Relaxed structures from a DFT study of F on Se's site at the coherent twin boundary on (111) in ZnSe (F-43m)

They can include metastable forms and reference structures, such as a clean host or a free molecule. Learned potentials proposed many of the starting structures, and made any amorphous part.

A guest at one site (FSe119Zn120, charge +1), relaxed in r2SCAN:
240
Lattice="12.0207 -6.9402 0 0 13.8803 0 0 0 32.7394" pbc="T T T"
Se 10.018 -3.49 2.442
Se 4.007 -0.015 2.444
Se 8.016 -0.017 2.441
Se 2.004 3.453 2.447
Se 6.01 3.453 2.447
Se 10.017 3.45 2.442
Se 0.01 6.918 2.448
Se 4.007 6.923 2.447
Se 8.005 6.918 2.448
Se 2.004 10.396 2.441
Se 6.011 10.396 2.441
Se -0.001 13.863 2.441
Zn 10.02 -1.175 3.244
Zn 10.015 5.765 3.244
Zn 0.002 9.234 3.246
Zn 4.007 9.238 3.248
Zn 8.012 9.234 3.246
Zn 6.012 -1.172 3.251
Zn 0.001 2.294 3.253
Zn 4.007 2.297 3.253
Zn 8.014 2.294 3.253
Zn 2.013 5.761 3.268
Zn 6.002 5.761 3.268
Zn 2.003 12.709 3.251
Se 6.012 -1.176 5.715
Se 10.02 -1.178 5.705
Se 0.004 2.289 5.717
Se 4.007 2.285 5.721
Se 8.01 2.289 5.717
Se 2.024 5.749 5.738
Se 5.991 5.749 5.738
Se 10.016 5.762 5.705
Se 0.004 9.226 5.708
Se 4.007 9.232 5.71
Se 8.011 9.226 5.708
Se 2.003 12.704 5.715
Zn 8.017 -2.339 6.51
Zn 2.009 1.134 6.534
Zn 6.006 1.134 6.534
Zn 10.019 1.134 6.517
Zn 0.001 4.607 6.514
Zn 8.014 4.607 6.514
Zn 12.018 4.601 6.51
Zn 2.008 8.072 6.522
Zn 6.007 8.072 6.522
Zn 10.016 8.074 6.517
Zn 4.007 11.544 6.521
Zn 4.007 4.569 6.594
Se 8.025 -2.348 8.979
Se 12.015 -2.325 8.988
Se 1.996 1.125 9.014
Se 6.019 1.125 9.014
Se 10.018 1.134 8.989
Se 8.021 4.615 8.988
Se 12.01 4.592 8.979
Se 2.012 8.064 8.994
Se 6.003 8.064 8.994
Se 10.017 8.074 8.989
Se 4.007 11.547 8.99
Se 4.007 4.508 9.097
Zn 12.015 -4.633 9.769
Zn 6.031 -1.199 9.785
Zn 10.008 -1.174 9.804
Zn 8.021 2.307 9.769
Zn 2.007 5.747 9.776
Zn 6.007 5.747 9.776
Zn 10.027 5.766 9.804
Zn 0.004 9.224 9.795
Zn 4.007 9.237 9.8
Zn 8.011 9.224 9.795
Zn 1.984 12.682 9.785
Zn 4.007 2.164 9.915
F 4.007 1.79 11.897
Se 11.99 -4.652 12.245
Se 1.995 -1.137 12.239
Se 6.02 -1.137 12.239
Se 8.045 2.288 12.245
Se 7.997 -4.609 12.255
Se 10.026 -1.152 12.264
Se 2.015 5.819 12.253
Se 6 5.819 12.253
Se 10.009 5.788 12.264
Se 0.017 9.272 12.255
Se 4.007 9.262 12.26
Zn 4.007 0.06 12.922
Zn 9.985 -3.462 13.089
Zn 5.996 -3.446 13.087
Zn 8.019 -0.027 13.107
Zn 12.007 0.039 13.094
Zn 10.05 3.478 13.089
Zn 12.016 6.914 13.108
Zn 4.007 6.977 13.131
Zn 8.028 6.979 13.094
Zn 2.018 10.435 13.087
Zn 1.588 3.704 13.249
Zn 6.427 3.704 13.249
Se 4.007 0.078 15.405
Se 12.012 -6.929 15.544
Se 10.022 -3.456 15.538
Se 6.01 -3.435 15.531
Se 8.023 0.011 15.544
Se 10.013 3.485 15.538
Se 0.005 6.961 15.541
Se 8.01 6.961 15.541
Se 2.004 10.445 15.531
Se 2.014 3.484 15.574
Se 6.001 3.485 15.574
Se 4.007 6.987 15.558
Zn 4.007 -2.242 16.308
Zn 10.014 -5.765 16.375
Zn 8.018 -2.302 16.373
Zn 12.002 -2.282 16.395
Zn 2.007 1.135 16.354
Zn 6.008 1.135 16.354
Zn 10.021 1.175 16.375
Zn 12.017 4.639 16.373
Zn 4.007 4.697 16.379
Zn 8.033 4.658 16.395
Zn 1.993 8.141 16.376
Zn 6.021 8.141 16.376
Se 10.017 -5.769 18.815
Se 4.007 -2.274 18.765
Se 8.015 -2.299 18.814
Se 2.008 1.17 18.794
Se 6.006 1.17 18.794
Se 10.018 1.171 18.815
Se 0.002 4.644 18.825
Se 4.007 4.644 18.813
Se 8.013 4.644 18.825
Se 2.003 8.122 18.815
Se 6.011 8.122 18.815
Se -0.001 11.582 18.814
Zn 8.017 -4.609 19.646
Zn 2.007 -1.143 19.631
Zn 6.007 -1.142 19.631
Zn 10.013 -1.14 19.646
Zn 0.003 2.323 19.635
Zn 4.007 2.324 19.634
Zn 8.011 2.323 19.635
Zn 12.018 2.331 19.646
Zn 2.006 5.809 19.643
Zn 6.009 5.809 19.643
Zn 10.022 5.8 19.646
Zn 4.007 9.295 19.62
Se 8.015 -4.616 22.088
Se 2.005 -1.145 22.075
Se 6.009 -1.145 22.075
Se 10.017 -1.147 22.088
Se 0.004 2.322 22.079
Se 4.007 2.324 22.076
Se 8.01 2.322 22.079
Se 2.005 5.797 22.084
Se 6.009 5.797 22.085
Se 10.017 5.793 22.088
Se -0.001 9.265 22.088
Se 4.007 9.274 22.068
Zn 6.009 -3.458 22.911
Zn 10.021 -3.462 22.914
Zn 0.003 0.009 22.912
Zn 4.007 0.01 22.909
Zn 8.011 0.009 22.912
Zn 2.005 3.481 22.911
Zn 6.009 3.481 22.911
Zn 10.014 3.478 22.914
Zn 0 6.951 22.915
Zn 4.007 6.96 22.908
Zn 8.014 6.951 22.915
Zn 2.005 10.423 22.911
Se 6.01 -3.465 25.364
Se 10.019 -3.467 25.366
Se 0.001 0.003 25.365
Se 4.007 0.004 25.363
Se 8.013 0.003 25.365
Se 2.004 3.474 25.364
Se 6.01 3.474 25.364
Se 10.016 3.473 25.366
Se 0 6.944 25.367
Se 4.007 6.947 25.362
Se 8.014 6.944 25.367
Se 2.004 10.415 25.364
Zn 8.014 -4.623 26.188
Zn 2.005 -1.153 26.187
Zn 6.01 -1.153 26.188
Zn 10.017 -1.154 26.188
Zn 0.002 2.316 26.189
Zn 4.007 2.317 26.187
Zn 8.013 2.316 26.189
Zn 2.005 5.788 26.187
Zn 6.009 5.788 26.187
Zn 10.018 5.786 26.188
Zn 0.001 9.257 26.188
Zn 4.007 9.259 26.188
Se 6.011 -1.159 28.638
Se 10.018 -1.16 28.639
Se 0 2.309 28.639
Se 4.007 2.31 28.638
Se 8.015 2.309 28.639
Se 2.004 5.78 28.638
Se 6.01 5.78 28.638
Se 10.017 5.78 28.639
Se 0.001 9.25 28.638
Se 4.007 9.251 28.639
Se 8.013 9.25 28.638
Se 2.004 12.721 28.638
Zn 8.014 -2.317 29.454
Zn 2.004 1.153 29.455
Zn 6.01 1.153 29.455
Zn 10.019 1.152 29.456
Zn 0.001 4.623 29.455
Zn 4.007 4.623 29.456
Zn 8.013 4.623 29.455
Zn 2.004 8.093 29.455
Zn 6.01 8.093 29.455
Zn 10.016 8.093 29.456
Zn 0 11.563 29.454
Zn 4.007 11.564 29.454
Se 8.015 -2.324 31.91
Se 2.004 1.147 31.911
Se 6.011 1.147 31.911
Se 10.021 1.144 31.912
Se 0.001 4.615 31.911
Se 4.007 4.616 31.912
Se 8.014 4.615 31.911
Se 2.005 8.087 31.911
Se 6.009 8.087 31.911
Se 10.014 8.084 31.912
Se 0 11.557 31.91
Se 4.007 11.558 31.91
Zn 10.018 -3.482 32.722
Zn 4.007 -0.01 32.723
Zn 8.015 -0.01 32.721
Zn 2.004 3.46 32.725
Zn 6.011 3.46 32.725
Zn 10.017 3.458 32.722
Zn 0.004 6.927 32.726
Zn 4.007 6.928 32.725
Zn 8.01 6.927 32.726
Zn 2.004 10.401 32.722
Zn 6.011 10.401 32.722
Zn 0 13.87 32.721

A guest at one site (FSe119Zn120, charge +1), relaxed in r2SCAN:
240
Lattice="12.0207 -6.9402 0 0 13.8803 0 0 0 32.7394" pbc="T T T"
Se 10.012 -3.471 2.438
Se 4.004 -0.002 2.442
Se 8.011 -0.004 2.438
Se 12.015 -0.002 2.439
Se 2.001 3.467 2.442
Se 6.006 3.467 2.443
Se 10.017 3.468 2.438
Se 4.003 6.938 2.438
Se 8.013 6.94 2.438
Se 12.019 6.938 2.436
Se 2 10.405 2.438
Se 6.006 10.405 2.439
Zn 12.014 -4.629 3.24
Zn 6.008 -1.162 3.24
Zn 10.013 -1.16 3.248
Zn 4.003 2.311 3.245
Zn 8.014 2.31 3.238
Zn 12.018 2.31 3.248
Zn 1.998 5.783 3.24
Zn 6.008 5.785 3.238
Zn 10.016 5.782 3.242
Zn 4.003 9.25 3.248
Zn 8.01 9.252 3.248
Zn 1.999 12.718 3.24
Se 12.007 -4.626 5.705
Se 6.005 -1.167 5.705
Se 10.009 -1.16 5.712
Se 4 2.309 5.726
Se 8.019 2.312 5.703
Se 12.019 2.308 5.712
Se 1.992 5.783 5.705
Se 6.012 5.788 5.703
Se 10.019 5.784 5.705
Se 4 9.247 5.712
Se 8.009 9.255 5.712
Se 1.997 12.71 5.705
Zn 8.008 -2.315 6.533
Zn 12.012 -2.315 6.52
Zn 1.973 1.139 6.495
Zn 6.027 1.142 6.493
Zn 10.019 1.152 6.524
Zn 4.003 4.648 6.493
Zn 8.016 4.628 6.501
Zn 12.014 4.618 6.526
Zn 1.999 8.092 6.532
Zn 6.007 8.1 6.524
Zn 10.007 8.094 6.526
Zn 4.002 11.559 6.52
Se 7.995 -2.308 9.004
Se 12.004 -2.31 8.99
Se 1.952 1.126 8.989
Se 6.044 1.135 8.99
Se 10.015 1.154 8.995
Se 8.032 4.637 8.973
Se 12.017 4.616 8.995
Se 4.005 4.666 8.99
Se 1.999 8.078 9.004
Se 6.007 8.095 8.995
Se 10.007 8.098 8.995
Se 4.002 11.551 8.99
Zn 3.993 2.305 9.264
Zn 8.007 -4.623 9.819
Zn 11.985 -4.605 9.82
Zn 5.986 -1.187 9.84
Zn 10 -1.158 9.819
Zn 8.036 2.347 9.785
Zn 1.966 5.776 9.84
Zn 6.051 5.785 9.785
Zn 10.032 5.791 9.82
Zn 0.001 9.245 9.819
Zn 3.998 9.238 9.819
Zn 2.005 12.681 9.82
Se 8.038 2.287 12.249
Se 6 5.817 12.25
Se 7.995 -4.581 12.272
Se 10.015 -1.156 12.271
Se 1.981 -1.143 12.265
Se 5.922 -1.052 12.286
Se 0.001 2.286 12.265
Se 2.051 5.654 12.286
Se 9.992 5.769 12.272
Se 0.031 9.214 12.272
Se 4.006 9.251 12.271
F 3.541 2.044 12.647
Zn 10.028 -3.467 13.098
Zn 5.977 -3.406 13.093
Zn 7.999 -0.034 13.112
Zn 3.887 0.119 13.123
Zn 2.047 3.306 13.123
Zn 10.067 3.449 13.095
Zn 0.039 6.879 13.093
Zn 3.971 6.943 13.112
Zn 11.987 6.92 13.098
Zn 8.021 6.993 13.095
Zn 2.012 10.417 13.098
Zn 6.426 3.709 13.268
Se 6.011 -3.453 15.538
Se 10.025 -3.473 15.542
Se 0 0 15.546
Se 8.027 -0.004 15.548
Se 10.021 3.467 15.541
Se 0.016 6.931 15.538
Se 8.013 6.944 15.541
Se 4.01 6.953 15.548
Se 2.005 10.418 15.542
Se 3.999 0.028 15.551
Se 2.024 3.449 15.551
Se 6.005 3.466 15.586
Zn 10.022 -5.784 16.375
Zn 4.006 -2.302 16.363
Zn 8.023 -2.32 16.375
Zn 6.026 1.123 16.383
Zn 1.994 1.151 16.408
Zn 10.036 1.152 16.368
Zn 0.009 4.62 16.363
Zn 8.039 4.641 16.396
Zn 3.986 4.656 16.383
Zn 2.002 8.107 16.375
Zn 6.017 8.114 16.368
Zn 0.003 11.57 16.375
Se 10.018 -5.782 18.818
Se 4.009 -2.306 18.809
Se 8.018 -2.313 18.817
Se 2.001 1.155 18.84
Se 6.015 1.159 18.82
Se 10.024 1.155 18.812
Se 0.008 4.624 18.809
Se 4.012 4.628 18.82
Se 8.02 4.63 18.827
Se 2.007 8.1 18.817
Se 6.013 8.103 18.812
Se 0.002 11.566 18.818
Zn 8.016 -4.625 19.643
Zn 12.017 -4.623 19.649
Zn 6.014 -1.158 19.642
Zn 10.025 -1.159 19.637
Zn 4.008 2.314 19.645
Zn 8.024 2.31 19.642
Zn 2.004 5.786 19.642
Zn 6.013 5.793 19.642
Zn 10.027 5.789 19.648
Zn 0.003 9.254 19.643
Zn 4.009 9.261 19.637
Zn 2.005 12.717 19.649
Se 8.015 -4.626 22.088
Se 2.005 -1.158 22.092
Se 6.013 -1.156 22.086
Se 10.021 -1.157 22.083
Se 0 2.315 22.092
Se 4.01 2.315 22.089
Se 8.017 2.314 22.086
Se 2.006 5.784 22.086
Se 6.013 5.786 22.086
Se 10.02 5.784 22.091
Se 0.002 9.253 22.088
Se 4.009 9.256 22.083
Zn 6.011 -3.47 22.914
Zn 10.017 -3.468 22.916
Zn 0.002 0.001 22.917
Zn 4.009 0 22.914
Zn 8.017 -0.001 22.912
Zn 2.005 3.471 22.914
Zn 6.014 3.471 22.913
Zn 10.02 3.47 22.915
Zn 0.001 6.94 22.914
Zn 4.009 6.943 22.912
Zn 8.016 6.942 22.915
Zn 2.006 10.408 22.916
Se 6.01 -3.47 25.368
Se 10.017 -3.47 25.369
Se 0.001 0 25.371
Se 4.008 0 25.368
Se 8.015 0 25.367
Se 2.004 3.47 25.368
Se 6.012 3.47 25.367
Se 10.018 3.47 25.369
Se 0.001 6.939 25.368
Se 4.008 6.94 25.367
Se 8.014 6.94 25.369
Se 2.004 10.409 25.369
Zn 8.014 -4.627 26.187
Zn 2.005 -1.157 26.188
Zn 6.011 -1.157 26.187
Zn 10.018 -1.157 26.188
Zn 0.001 2.314 26.188
Zn 4.008 2.314 26.187
Zn 8.014 2.313 26.187
Zn 2.004 5.784 26.187
Zn 6.011 5.783 26.187
Zn 10.018 5.783 26.188
Zn 0 9.253 26.187
Zn 4.008 9.253 26.188
Se 2.003 -1.158 28.639
Se 6.01 -1.157 28.639
Se 10.017 -1.158 28.64
Se 0 2.313 28.639
Se 4.007 2.313 28.639
Se 8.013 2.312 28.639
Se 2.003 5.783 28.639
Se 6.009 5.782 28.639
Se 10.016 5.782 28.64
Se -0.001 9.252 28.639
Se 4.006 9.253 28.64
Se 8.013 9.253 28.639
Zn 10.016 -5.784 29.451
Zn 4.006 -2.314 29.453
Zn 8.013 -2.315 29.451
Zn 2.003 1.156 29.451
Zn 6.009 1.156 29.452
Zn 10.016 1.156 29.451
Zn 0 4.626 29.453
Zn 4.006 4.626 29.452
Zn 8.012 4.625 29.453
Zn 2.003 8.096 29.451
Zn 6.01 8.096 29.451
Zn -0.001 11.566 29.451
Se 8.011 -2.316 31.908
Se 12.019 -2.315 31.91
Se 2.002 1.155 31.909
Se 6.008 1.155 31.909
Se 10.015 1.155 31.908
Se 4.005 4.625 31.909
Se 8.011 4.625 31.91
Se 12.019 4.625 31.908
Se 2.001 8.095 31.908
Se 6.008 8.095 31.908
Se 10.015 8.096 31.908
Se 4.005 11.566 31.91
Zn 10.015 -3.471 32.717
Zn 4.005 -0.001 32.719
Zn 8.012 -0.002 32.716
Zn 12.018 -0.002 32.718
Zn 2.002 3.468 32.719
Zn 6.007 3.468 32.719
Zn 10.016 3.469 32.717
Zn 4.004 6.939 32.716
Zn 8.012 6.939 32.717
Zn 12.019 6.939 32.715
Zn 2.001 10.408 32.717
Zn 6.008 10.408 32.718

A guest at one site (FSe119Zn120, charge +1), relaxed in r2SCAN:
240
Lattice="12.0207 -6.9402 0 0 13.8803 0 0 0 32.7394" pbc="T T T"
Zn 10.038 -3.444 0.012
Zn 2.037 10.415 0.012
Se 4.002 0.024 2.438
Se 8.029 -0.049 2.445
Se 12.017 0 2.444
Se 10.023 3.434 2.422
Se 2.022 3.454 2.437
Se 6.031 3.482 2.445
Se 3.972 6.978 2.445
Se 7.985 6.963 2.422
Se 6.009 10.407 2.444
Se 10.101 -3.578 2.458
Se 1.952 10.536 2.458
F 0.464 0.268 2.804
Zn 8.025 -4.597 3.285
Zn 5.996 -1.163 3.271
Zn 10.046 -1.224 3.266
Zn 1.956 -0.996 3.293
Zn 0.116 2.192 3.294
Zn 4.036 2.33 3.271
Zn 8.003 2.258 3.268
Zn 1.991 5.774 3.271
Zn 5.957 5.802 3.268
Zn 0.032 9.248 3.285
Zn 3.964 9.312 3.266
Zn 9.594 5.539 3.442
Se 5.998 -1.156 5.715
Se 10.012 -1.177 5.711
Se 1.978 -1.138 5.722
Se 0.004 2.282 5.722
Se 4.002 2.311 5.718
Se 8.011 2.307 5.713
Se 12.013 2.298 5.721
Se 1.998 5.773 5.715
Se 6.003 5.784 5.713
Se 3.987 9.259 5.71
Se 7.997 9.255 5.721
Se 10.02 5.785 5.759
Zn 12.017 -2.328 6.54
Zn 10.007 1.136 6.547
Zn 5.988 8.098 6.547
Zn 3.992 11.571 6.54
Zn 9.998 -5.752 6.562
Zn 8 -2.31 6.553
Zn 2.009 1.16 6.587
Zn 6.001 1.155 6.552
Zn 4.001 4.62 6.552
Zn 7.986 4.611 6.574
Zn 2 8.083 6.553
Zn 0.018 11.535 6.562
Se 8.004 -2.316 9
Se 12.013 -2.323 8.991
Se 10.011 1.148 8.996
Se 2.001 1.156 9.024
Se 6.004 1.153 9
Se 4.001 4.623 9
Se 8.003 4.621 9.011
Se 12.013 4.622 9.004
Se 1.996 8.09 9
Se 6 8.095 8.996
Se 10.009 8.093 9.004
Se 3.995 11.565 8.991
Zn 12.013 -4.628 9.834
Zn 5.999 -1.161 9.825
Zn 10.012 -1.165 9.824
Zn 4.008 2.314 9.836
Zn 8.008 2.301 9.83
Zn 12.013 2.304 9.827
Zn 1.994 5.776 9.825
Zn 5.997 5.785 9.83
Zn 10.009 5.779 9.831
Zn 3.997 9.253 9.824
Zn 8.002 9.252 9.827
Zn 1.999 12.718 9.834
Se 12.013 -4.63 12.277
Se 6.003 -1.161 12.27
Se 10.011 -1.161 12.269
Se 4.003 2.311 12.279
Se 8.009 2.309 12.274
Se 12.014 2.309 12.271
Se 1.996 5.779 12.27
Se 6.004 5.781 12.273
Se 10.011 5.78 12.273
Se 4 9.251 12.269
Se 8.006 9.251 12.271
Se 1.997 12.719 12.277
Zn 10.009 -3.473 13.095
Zn 4.002 -0.004 13.095
Zn 8.007 -0.005 13.092
Zn 12.014 -0.005 13.093
Zn 1.998 3.468 13.095
Zn 6.007 3.468 13.096
Zn 10.012 3.466 13.094
Zn 3.999 6.937 13.092
Zn 8.007 6.938 13.094
Zn 12.015 6.937 13.096
Zn 1.997 10.405 13.095
Zn 6.003 10.407 13.093
Se 10.011 -3.472 15.543
Se 4.002 -0.003 15.544
Se 8.009 -0.003 15.541
Se 12.016 -0.003 15.541
Se 1.999 3.468 15.544
Se 6.007 3.468 15.544
Se 10.013 3.467 15.542
Se 4.001 6.937 15.541
Se 8.009 6.938 15.542
Se 12.016 6.937 15.544
Se 1.998 10.407 15.543
Se 6.005 10.408 15.541
Zn 8.008 -2.316 16.36
Zn 12.015 -2.316 16.36
Zn 1.999 1.154 16.36
Zn 6.006 1.154 16.36
Zn 10.012 1.153 16.359
Zn 4.002 4.625 16.36
Zn 8.01 4.625 16.36
Zn 12.016 4.624 16.36
Zn 1.998 8.093 16.36
Zn 6.005 8.094 16.359
Zn 10.012 8.095 16.36
Zn 4.002 11.564 16.36
Se 8.01 -2.315 18.812
Se 12.017 -2.316 18.812
Se 2 1.155 18.813
Se 6.007 1.155 18.812
Se 10.014 1.154 18.812
Se 4.004 4.625 18.812
Se 8.011 4.625 18.813
Se 12.017 4.625 18.813
Se 2 8.094 18.812
Se 6.007 8.095 18.812
Se 10.014 8.095 18.813
Se 4.003 11.565 18.812
Zn 12.017 -4.629 19.626
Zn 6.006 -1.158 19.625
Zn 10.014 -1.159 19.625
Zn 4.003 2.311 19.626
Zn 8.011 2.311 19.624
Zn 12.017 2.311 19.625
Zn 2 5.781 19.625
Zn 6.007 5.782 19.624
Zn 10.014 5.782 19.625
Zn 4.003 9.251 19.625
Zn 8.01 9.252 19.625
Zn 2 12.722 19.626
Se 12.019 -4.628 22.083
Se 6.008 -1.158 22.082
Se 10.015 -1.158 22.081
Se 4.004 2.312 22.083
Se 8.012 2.312 22.081
Se 12.019 2.312 22.082
Se 2.001 5.782 22.082
Se 6.008 5.783 22.081
Se 10.016 5.783 22.082
Se 4.004 9.253 22.081
Se 8.011 9.253 22.082
Se 2.002 12.723 22.083
Zn 10.015 -3.471 22.897
Zn 4.005 -0.001 22.898
Zn 8.012 -0.002 22.895
Zn 12.019 -0.002 22.896
Zn 2.001 3.469 22.898
Zn 6.009 3.469 22.894
Zn 10.015 3.469 22.895
Zn 4.004 6.939 22.895
Zn 8.012 6.939 22.895
Zn 12.019 6.939 22.896
Zn 2.001 10.409 22.897
Zn 6.008 10.409 22.896
Se 6.008 -3.47 25.363
Se 10.017 -3.471 25.364
Se 0.001 0 25.364
Se 4.008 -0.001 25.366
Se 8.013 -0.002 25.361
Se 2.003 3.471 25.366
Se 6.012 3.471 25.36
Se 10.017 3.47 25.362
Se -0.001 6.938 25.363
Se 4.005 6.941 25.361
Se 8.013 6.94 25.362
Se 2.003 10.41 25.364
Zn 8.012 -4.626 26.165
Zn 2.004 -1.157 26.17
Zn 6.012 -1.158 26.175
Zn 10.016 -1.157 26.171
Zn 0 2.314 26.17
Zn 4.009 2.315 26.166
Zn 8.013 2.311 26.167
Zn 2.003 5.785 26.175
Zn 6.008 5.784 26.167
Zn 10.017 5.783 26.166
Zn 0 9.251 26.165
Zn 4.006 9.252 26.171
Se 8.005 -4.622 28.63
Se 2.005 -1.156 28.639
Se 6.015 -1.158 28.639
Se 10.017 -1.157 28.634
Se 0.002 2.315 28.639
Se 4.02 2.321 28.631
Se 8.015 2.31 28.629
Se 2.004 5.789 28.639
Se 6.008 5.786 28.629
Se 10.018 5.784 28.634
Se 0 9.244 28.63
Se 4.007 9.254 28.634
Zn 10.003 -5.774 29.413
Zn 4.013 -2.316 29.439
Zn 2.023 1.168 29.415
Zn 6.016 1.153 29.445
Zn 10.014 1.154 29.443
Zn 0.001 4.633 29.439
Zn 4.007 4.633 29.445
Zn 8.008 4.623 29.419
Zn 6.007 8.095 29.443
Zn 0.001 11.55 29.413
Zn 8.02 -2.312 29.452
Zn 2.007 8.101 29.452
Se 4.02 -2.319 31.904
Se 8.029 -2.321 31.917
Se 2.046 1.181 31.905
Se 6.017 1.153 31.909
Se 10.017 1.156 31.907
Se 0.001 4.641 31.904
Se 4.007 4.634 31.909
Se 7.992 4.614 31.886
Se 12.019 4.593 31.906
Se 2.004 8.114 31.917
Se 6.01 8.097 31.907
Se 9.987 8.112 31.906
Zn 0.011 0.007 32.229
Zn 6.024 -3.472 32.731
Zn 4.039 -0.025 32.731
Zn 8.017 -0.007 32.73
Zn 1.998 3.51 32.731
Zn 5.993 3.46 32.732
Zn 9.974 3.467 32.696
Zn 4.003 6.947 32.73
Zn 7.99 6.904 32.696
Zn 0.005 6.953 32.731
